Relaxed structures: Pm-3m LaB6(111) on P-31m InSiTe3(0001)

4 cells of LaB6(111) on 3 of InSiTe3(0001), with [01-1] along [1-100]; the film is strained by +4.5% and +4.5% in the plane and −2.7% along its normal. The learned potential PET-MAD placed the film on the substrate, for up to three pairs of terminations. DFT then relaxed up to 6 Å on each side of the interface, with the rest of the substrate held and the rest of the film rigid, and the same atoms of each slab alone.

The interface (120 B, 24 In, 20 La, 24 Si and 72 Te atoms), relaxed in r2SCAN+rVV10:
260
Lattice="0 12.2628 0 -10.6199 -6.1314 0 0 0 51.84" pbc="T T F"
Te -9.421 -4.061 6.804
Te -5.884 -2.082 6.802
Te -9.483 -0.005 6.804
Te -2.403 -0.005 6.804
Te -5.881 2.07 6.804
Te -9.424 4.049 6.802
Te -2.344 4.049 6.802
Te -5.943 6.126 6.804
Te -2.341 8.202 6.804
Si -7.083 -0.005 7.543
Si -3.543 6.126 7.543
Si -0.003 12.258 7.543
In -7.079 -4.085 8.693
In -10.618 -2.044 8.693
In -3.539 2.046 8.693
In -7.078 4.087 8.693
In 0.001 8.177 8.693
In -3.538 10.218 8.693
Si -7.08 0 9.842
Si 0 0 9.842
Si -3.54 6.132 9.842
Te -8.279 -2.077 10.582
Te -4.682 0 10.582
Te -8.279 2.077 10.582
Te -1.199 2.077 10.582
Te -4.739 4.055 10.582
Te -8.222 6.131 10.582
Te -1.142 6.131 10.582
Te -4.739 8.208 10.582
Te -1.199 10.186 10.582
Te -9.421 -4.055 13.993
Te -5.881 -2.077 13.993
Te -9.478 0 13.993
Te -2.398 0 13.993
Te -5.881 2.077 13.993
Te -9.421 4.055 13.993
Te -2.341 4.055 13.993
Te -5.938 6.131 13.993
Te -2.341 8.208 13.993
Si -7.08 0 14.735
Si 0 0 14.735
Si -3.54 6.131 14.735
In -7.08 -4.088 15.891
In -3.54 -2.044 15.891
In -3.54 2.044 15.891
In -7.08 4.088 15.891
In 0 4.088 15.891
In 0 8.175 15.891
Si -7.08 0 17.046
Si 0 0 17.046
Si -3.54 6.131 17.046
Te -8.279 -2.077 17.788
Te -4.682 0 17.788
Te -8.279 2.077 17.788
Te -1.199 2.077 17.788
Te -4.739 4.055 17.788
Te -8.222 6.131 17.788
Te -1.142 6.131 17.788
Te -4.739 8.208 17.788
Te -1.199 10.186 17.788
Te -9.421 -4.055 21.199
Te -5.881 -2.077 21.199
Te -9.478 0 21.199
Te -2.398 0 21.199
Te -5.881 2.077 21.199
Te -9.421 4.055 21.199
Te -2.341 4.055 21.199
Te -5.938 6.131 21.199
Te -2.341 8.208 21.199
Si -7.08 0 21.941
Si 0 0 21.941
Si -3.54 6.131 21.941
In -7.08 -4.088 23.097
In -3.54 -2.044 23.097
In -3.54 2.044 23.097
In -7.08 4.088 23.097
In 0 4.088 23.097
In 0 8.175 23.097
Si -7.08 0 24.253
Si 0 0 24.253
Si -3.54 6.131 24.253
Te -8.279 -2.077 24.995
Te -4.682 0 24.995
Te -8.279 2.077 24.995
Te -1.199 2.077 24.995
Te -4.739 4.055 24.995
Te -8.222 6.131 24.995
Te -1.142 6.131 24.995
Te -4.739 8.208 24.995
Te -1.199 10.186 24.995
Te -2.373 4.094 28.168
Te -9.417 -4.09 28.343
Te -2.395 -0.036 28.333
Te -5.969 6.131 28.343
Te -2.331 8.234 28.349
Te -9.43 0.044 28.374
Te -5.951 2.067 28.366
Te -9.434 4.061 28.366
Te -5.885 -2.072 28.477
Si -3.555 6.141 29.002
Si -0.013 12.252 29.127
Si -7.08 0.006 29.237
In -3.521 2.089 30.072
In -0.068 4.083 30.075
In -7.1 4.094 30.272
In -7.113 8.124 30.281
In -0.003 8.192 30.26
In -3.5 10.217 30.275
Si -3.526 6.088 31.304
Si -0.029 0.019 31.44
Si -7.109 0.035 31.565
Te -1.244 2.133 32.048
Te -4.654 3.986 32.039
Te -1.138 6.032 32.03
Te -8.392 -2.05 32.172
Te -4.671 0.089 32.177
Te -8.331 2.13 32.212
Te -4.691 8.121 32.218
Te -1.161 10.184 32.231
Te -8.279 6.074 32.253
B -10.312 -5.065 35.218
B -6.436 -2.797 35.227
B -5.011 -1.979 35.231
B -6.433 -1.154 35.237
B -1.112 0.248 35.212
B -10.312 1.109 35.222
B -1.122 1.903 35.186
B -6.46 3.337 35.218
B -5.021 4.154 35.186
B -6.46 4.973 35.218
B -1.12 6.407 35.184
B -1.111 8.06 35.219
La -9.48 4.148 35.43
La -9.46 -1.972 35.48
La -4.204 1.058 35.478
La -4.205 7.282 35.493
B -1.898 3.259 35.844
B -3.46 4.159 35.845
B -1.902 5.053 35.836
B -8.764 -5.039 35.874
B -7.217 -4.15 35.858
B -3.45 -1.974 35.865
B -1.905 -1.083 35.865
B -7.211 0.199 35.868
B -8.765 1.091 35.878
B -7.214 1.984 35.871
B -7.211 6.328 35.874
B -1.899 9.393 35.874
B -8.248 -4.135 37.324
B -2.94 -1.072 37.324
B -8.247 0.187 37.324
B -6.686 1.094 37.326
B -8.247 1.992 37.328
B -2.938 3.254 37.298
B -1.376 4.162 37.3
B -2.939 5.063 37.299
B -8.247 6.323 37.323
B -6.688 7.231 37.324
B -2.94 9.388 37.324
B -1.379 10.293 37.324
La -5.958 -1.967 37.905
La -0.645 1.086 37.893
La -5.96 4.159 37.893
La -0.643 7.233 37.894
B -8.974 -2.874 38.232
B -10.547 -1.964 38.227
B -8.976 -1.072 38.229
B -3.663 0.191 38.232
B -5.231 1.101 38.233
B -3.663 1.999 38.224
B -8.973 3.255 38.23
B -10.543 4.167 38.228
B -8.974 5.062 38.225
B -3.661 6.32 38.228
B -5.232 7.234 38.234
B -3.665 8.127 38.231
B -10.025 -2.868 39.669
B -8.452 -1.972 39.676
B -10.017 -1.06 39.675
B -4.71 0.199 39.672
B -3.138 1.097 39.674
B -4.702 2.008 39.675
B -10.022 3.263 39.669
B -8.449 4.16 39.673
B -10.014 5.072 39.675
B -4.71 6.326 39.67
B -3.139 7.222 39.675
B -4.703 8.135 39.679
La -7.725 1.099 40.148
La -2.415 4.164 40.148
La -7.725 7.23 40.148
La -2.415 10.296 40.148
B -5.42 -2.863 40.599
B -6.999 -1.975 40.599
B -5.441 -1.052 40.599
B -0.11 0.202 40.599
B -1.689 1.091 40.599
B -0.131 2.014 40.599
B -5.42 3.268 40.599
B -6.999 4.156 40.599
B -5.441 5.079 40.599
B -0.11 6.334 40.599
B -1.689 7.222 40.599
B -0.131 8.145 40.599
B -10.217 -5.028 42.034
B -6.479 -2.871 42.033
B -4.907 -1.962 42.034
B -6.48 -1.055 42.034
B -1.169 0.195 42.033
B -10.217 1.104 42.034
B -1.17 2.01 42.034
B -6.479 3.26 42.033
B -4.907 4.169 42.034
B -6.48 5.076 42.034
B -1.169 6.326 42.033
B -1.17 8.142 42.034
La -9.486 -1.974 42.383
La -4.176 1.091 42.383
La -9.486 4.157 42.383
La -4.176 7.223 42.383
B -8.754 -5.027 42.971
B -7.21 -4.139 42.97
B -3.444 -1.961 42.971
B -1.901 -1.074 42.97
B -7.211 0.214 42.97
B -8.754 1.105 42.971
B -7.21 1.992 42.97
B -1.901 3.28 42.97
B -3.444 4.17 42.971
B -1.901 5.058 42.97
B -7.211 6.346 42.97
B -1.901 9.411 42.97
B -8.241 -4.137 44.446
B -2.931 -1.071 44.446
B -8.24 0.213 44.443
B -6.697 1.107 44.443
B -8.241 1.994 44.446
B -2.93 3.279 44.443
B -1.387 4.172 44.443
B -2.931 5.06 44.446
B -8.24 6.345 44.443
B -6.697 7.238 44.443
B -2.93 9.411 44.443
B -1.387 10.304 44.443
La -5.959 -1.978 44.703
La -0.649 1.088 44.703
La -5.959 4.154 44.703
La -0.649 7.219 44.703
B -9.024 -2.782 45.082
B -10.444 -1.959 45.08
B -9.019 -1.141 45.083
B -3.714 0.283 45.082
B -5.134 1.107 45.08
B -3.709 1.925 45.083
B -9.024 3.349 45.082
B -10.444 4.172 45.08
B -9.019 4.99 45.083
B -3.714 6.415 45.082
B -5.134 7.238 45.08
B -3.709 8.056 45.083

The strained slab of Pm-3m LaB6(111) alone (120 B and 20 La atoms), relaxed in r2SCAN+rVV10:
140
Lattice="0 12.2628 0 -10.6199 -6.1314 0 0 0 23.04" pbc="T T F"
B -10.329 -5.051 6.583
B -6.447 -2.806 6.577
B -5.019 -1.986 6.583
B -6.447 -1.159 6.583
B -1.137 0.26 6.577
B -10.329 1.08 6.583
B -1.138 1.906 6.583
B -6.447 3.325 6.577
B -5.019 4.146 6.583
B -6.447 4.972 6.583
B -1.137 6.391 6.577
B -1.137 8.038 6.583
La -9.495 -1.958 6.962
La -4.185 1.106 6.962
La -9.495 4.173 6.962
La -4.185 7.239 6.962
B -8.776 -5.044 7.245
B -7.224 -4.152 7.235
B -3.466 -1.979 7.245
B -1.914 -1.086 7.235
B -7.218 0.189 7.245
B -8.776 1.087 7.245
B -7.224 1.98 7.235
B -1.908 3.255 7.245
B -3.466 4.153 7.245
B -1.914 5.045 7.235
B -7.218 6.321 7.245
B -1.908 9.386 7.245
B -8.258 -4.139 8.699
B -2.949 -1.073 8.699
B -8.258 0.185 8.7
B -6.694 1.093 8.7
B -8.258 1.993 8.699
B -2.948 3.251 8.7
B -1.384 4.159 8.7
B -2.949 5.058 8.699
B -8.258 6.316 8.7
B -6.694 7.224 8.7
B -2.948 9.382 8.7
B -1.384 10.29 8.699
La -5.966 -1.979 9.29
La -0.656 1.087 9.29
La -5.966 4.153 9.29
La -0.656 7.218 9.29
B -8.979 -2.881 9.62
B -10.555 -1.966 9.621
B -8.982 -1.07 9.619
B -3.669 0.185 9.62
B -5.245 1.099 9.621
B -3.672 1.996 9.618
B -8.979 3.25 9.62
B -10.555 4.165 9.621
B -8.982 5.061 9.618
B -3.669 6.316 9.62
B -5.245 7.231 9.621
B -3.672 8.127 9.619
B -10.029 -2.872 11.063
B -8.457 -1.977 11.067
B -10.024 -1.064 11.068
B -4.719 0.193 11.063
B -3.147 1.088 11.067
B -4.714 2.002 11.068
B -10.029 3.259 11.063
B -8.457 4.154 11.067
B -10.024 5.068 11.068
B -4.719 6.325 11.063
B -3.147 7.22 11.067
B -4.714 8.133 11.068
La -7.734 1.095 11.534
La -2.424 4.161 11.534
La -7.734 7.226 11.534
La -2.424 10.292 11.534
B -5.428 -2.867 11.986
B -7.008 -1.979 11.985
B -5.45 -1.056 11.986
B -0.118 0.199 11.986
B -1.698 1.087 11.985
B -0.14 2.01 11.986
B -5.428 3.264 11.986
B -7.008 4.153 11.985
B -5.45 5.075 11.986
B -0.118 6.33 11.986
B -1.698 7.218 11.985
B -0.14 8.141 11.986
B -10.225 -5.032 13.42
B -6.488 -2.875 13.42
B -4.915 -1.966 13.42
B -6.488 -1.059 13.42
B -1.178 0.191 13.42
B -10.225 1.1 13.42
B -1.178 2.006 13.42
B -6.488 3.256 13.42
B -4.915 4.165 13.42
B -6.488 5.072 13.42
B -1.178 6.322 13.42
B -1.178 8.138 13.42
La -9.494 -1.978 13.769
La -4.184 1.087 13.769
La -9.494 4.153 13.769
La -4.184 7.219 13.769
B -8.762 -5.031 14.358
B -7.219 -4.143 14.357
B -3.452 -1.965 14.358
B -1.909 -1.077 14.357
B -7.22 0.21 14.357
B -8.762 1.101 14.358
B -7.219 1.988 14.357
B -1.91 3.276 14.357
B -3.452 4.167 14.358
B -1.909 5.054 14.357
B -7.22 6.342 14.357
B -1.91 9.408 14.357
B -8.249 -4.141 15.832
B -2.939 -1.075 15.832
B -8.248 0.21 15.83
B -6.705 1.103 15.83
B -8.249 1.99 15.832
B -2.938 3.275 15.83
B -1.395 4.169 15.83
B -2.939 5.056 15.832
B -8.248 6.341 15.83
B -6.705 7.234 15.83
B -2.938 9.407 15.83
B -1.395 10.3 15.83
La -5.967 -1.982 16.089
La -0.657 1.084 16.089
La -5.967 4.15 16.089
La -0.657 7.216 16.089
B -9.032 -2.786 16.468
B -10.452 -1.963 16.467
B -9.027 -1.145 16.469
B -3.722 0.28 16.468
B -5.142 1.103 16.467
B -3.717 1.921 16.469
B -9.032 3.345 16.468
B -10.452 4.169 16.467
B -9.027 4.987 16.469
B -3.722 6.411 16.468
B -5.142 7.234 16.467
B -3.717 8.052 16.469
